Relaxed structures: Cs2ZnP2Se6

In Cs2ZnP2Se6, one Zn atom in 4 was replaced by Al or Ga. All runs used one cell of 44 atoms, in which the atoms and the lattice relaxed.

Cs2ZnP2Se6 (P-1), relaxed in r2SCAN:
{"group": "P-1", "cell": {"a": 7.809, "b": 7.844, "c": 12.781, "alpha": 96.67, "beta": 104.35, "gamma": 109.46}, "sites": [["Cs", "2i", 0.2619, 0.1003, 0.4038], ["Cs", "2i", 0.4034, 0.1975, 0.1033], ["P", "2i", 0.1072, 0.649, 0.0291], ["P", "2i", 0.1589, 0.5874, 0.5375], ["Se", "2i", 0.0281, 0.2235, 0.8683], ["Se", "2i", 0.0941, 0.7516, 0.874], ["Se", "2i", 0.2151, 0.86, 0.6267], ["Se", "2i", 0.2568, 0.4221, 0.6505], ["Se", "2i", 0.2691, 0.5877, 0.3937], ["Se", "2i", 0.3854, 0.671, 0.1212], ["Zn", "2i", 0.0315, 0.4531, 0.7513]]}

Al substituting for Zn in Cs2ZnP2Se6 (P-1), 1 in 4, spin-polarized, relaxed in r2SCAN:
44
Lattice="-5.1479 -7.3853 0.0755 10.5415 -7.311 -0.0693 -4.0601 3.4429 12.1826" pbc="T T T"
P -0.344 -6.683 0.34
P 7.434 -6.724 0.347
Cs 3.039 -4.766 1.205
Cs 5.798 -12.211 1.331
Se 6.729 -5.01 1.397
Se 0.889 -8.085 1.543
Se -0.998 -4.983 1.46
Se -3.087 -8.554 1.552
Se 4.757 -8.644 1.558
Se 8.722 -8.028 1.584
Zn -1.051 -8.549 3
Zn 6.759 -8.517 3.039
Se 4.738 -3.164 4.245
Se -3.081 -3.237 4.322
Se 3.873 -10.398 4.536
Se 1.163 -3.002 4.501
Se -1.629 -6.84 4.663
Se 6.015 -6.869 4.757
Cs 2.145 -7.04 4.973
Cs -0.366 0.328 4.993
P 3.007 -2.77 5.584
P -4.81 -2.978 5.684
P 6.127 -8.226 6.507
P -1.823 -8.068 6.552
Cs -0.924 -4.151 7.223
Cs 1.808 -11.521 7.268
Se 3.148 -4.226 7.324
Se -4.718 -4.342 7.43
Se -2.548 -0.814 7.635
Se 0.003 -8.139 7.74
Se 4.411 -7.977 7.887
Se 1.312 -0.906 8.231
Al 2.43 -2.738 9.12
Zn -5.391 -2.695 9.188
Se 0.57 -3.372 10.558
Se -7.333 -3.17 10.639
Se 4.394 -2.758 10.587
Se -3.364 -2.726 10.63
Se -5.436 -6.253 10.686
Se 2.524 -6.408 10.774
Cs -1.754 -6.499 10.861
Cs -4.304 0.86 10.915
P -6.114 -4.587 11.846
P 1.764 -4.745 11.864

Al substituting for Zn in Cs2ZnP2Se6 (P-1), 1 in 4, spin-polarized, relaxed in PBEsol:
44
Lattice="-4.9451 -7.2112 0.0082 10.3035 -7.2623 -0.0062 -3.8742 3.4526 11.9787" pbc="T T T"
P -0.259 -6.536 0.301
P 7.323 -6.63 0.391
Cs 3.026 -4.682 1.211
Cs 5.759 -11.985 1.311
Se -2.942 -8.472 1.544
Se 8.646 -7.978 1.548
Se 1.029 -7.934 1.458
Se 6.634 -4.956 1.534
Se -0.919 -4.872 1.489
Se 4.686 -8.59 1.607
Zn -0.884 -8.41 2.909
Zn 6.72 -8.45 3.008
Se -2.871 -3.195 4.229
Se 4.727 -3.171 4.208
Se 3.84 -10.235 4.425
Se 1.13 -2.992 4.372
Se -1.446 -6.661 4.53
Se 6.036 -6.747 4.669
Cs 2.197 -6.97 4.892
Cs -0.327 0.34 4.855
P 2.956 -2.772 5.501
P -4.622 -2.894 5.558
P 6.097 -8.1 6.431
P -1.709 -7.904 6.408
Cs -0.827 -4.054 7.147
Cs 1.873 -11.33 7.167
Se -4.587 -4.257 7.315
Se 3.047 -4.222 7.251
Se -2.348 -0.777 7.535
Se 0.087 -8.055 7.66
Se 4.357 -7.809 7.781
Se 1.262 -0.812 8.077
Zn -5.192 -2.551 9.009
Al 2.498 -2.599 8.978
Se -5.128 -6.071 10.384
Se 0.624 -3.154 10.436
Se 4.447 -2.564 10.431
Se -3.136 -2.512 10.371
Se 2.57 -6.205 10.49
Se -7.1 -3.025 10.466
Cs -1.557 -6.322 10.672
Cs -4.116 0.901 10.71
P -5.825 -4.443 11.617
P 1.82 -4.592 11.683

Ga substituting for Zn in Cs2ZnP2Se6 (P-1), 1 in 4, relaxed in r2SCAN:
44
Lattice="-5.1563 -7.3979 0.071 10.509 -7.2908 -0.1005 -4.0671 3.4576 12.1896" pbc="T T T"
P -0.366 -6.694 0.335
P 7.401 -6.709 0.312
Cs 3.008 -4.753 1.187
Cs 5.752 -12.198 1.298
Se 6.695 -4.999 1.369
Se -3.11 -8.556 1.542
Se 4.724 -8.626 1.532
Se 0.864 -8.102 1.536
Se 8.686 -8.02 1.546
Se -1.013 -4.995 1.462
Zn -1.077 -8.566 2.99
Zn 6.729 -8.508 3.007
Se 4.718 -3.18 4.224
Se -3.09 -3.25 4.322
Se 3.831 -10.367 4.51
Se 1.146 -2.962 4.508
Se -1.665 -6.851 4.661
Se 6.005 -6.855 4.728
Cs 2.14 -6.994 4.925
Cs -0.398 0.353 4.983
P 3.002 -2.765 5.579
P -4.817 -2.978 5.686
P 6.104 -8.21 6.48
P -1.793 -8.082 6.543
Cs 1.783 -11.529 7.24
Cs -0.927 -4.167 7.215
Se 3.119 -4.205 7.326
Se -4.731 -4.342 7.433
Se -2.538 -0.831 7.646
Se 0.054 -8.128 7.693
Se 4.38 -7.949 7.849
Se 1.301 -0.795 8.22
Ga 2.354 -2.681 9.109
Zn -5.409 -2.689 9.187
Se 0.494 -3.345 10.558
Se -7.356 -3.154 10.636
Se -3.388 -2.72 10.636
Se 4.355 -2.735 10.565
Se 2.469 -6.379 10.748
Se -5.469 -6.25 10.677
Cs -1.779 -6.497 10.854
Cs -4.325 0.87 10.917
P 1.717 -4.714 11.84
P -6.144 -4.579 11.841

Ga substituting for Zn in Cs2ZnP2Se6 (P-1), 1 in 4, relaxed in PBEsol (doubtful: this method may have relaxed the cell to another structure than the given one):
44
Lattice="-5.0064 -7.2533 0.0116 10.2067 -7.151 -0.0713 -3.8846 3.4406 11.9296" pbc="T T T"
P -0.367 -6.532 0.336
P 7.211 -6.464 0.349
Cs 5.577 -11.877 1.214
Cs 2.915 -4.633 1.222
Se -3.069 -8.465 1.54
Se 4.545 -8.461 1.49
Se 0.886 -7.946 1.521
Se 8.514 -7.89 1.461
Se -1.033 -4.858 1.518
Se 6.53 -4.805 1.556
Zn -1.041 -8.43 2.939
Zn 6.586 -8.374 2.901
Se 4.724 -3.199 4.104
Se -2.9 -3.236 4.175
Se 3.694 -10.158 4.3
Se 1.066 -2.991 4.356
Se -1.662 -6.709 4.638
Se 5.937 -6.675 4.579
Cs 2.147 -6.866 4.764
Cs -0.447 0.349 4.785
P 2.939 -2.877 5.443
P -4.663 -2.937 5.506
P 5.983 -8.043 6.337
P -1.612 -8.083 6.393
Cs 1.786 -11.34 7.056
Cs -0.893 -4.13 7.105
Se -4.634 -4.305 7.267
Se 2.954 -4.245 7.278
Se -2.369 -0.824 7.532
Se 0.227 -8.023 7.554
Se 4.225 -7.745 7.672
Se -3.422 -7.807 7.814
Ga 2.377 -2.542 8.934
Zn -5.254 -2.6 8.963
Se 2.377 -6.075 10.288
Se 0.458 -2.976 10.348
Se 4.369 -2.439 10.337
Se -5.243 -6.123 10.355
Se -7.19 -3.047 10.392
Se -3.222 -2.539 10.364
Cs -1.65 -6.251 10.685
Cs -4.196 0.887 10.652
P 1.71 -4.455 11.542
P -5.928 -4.463 11.568
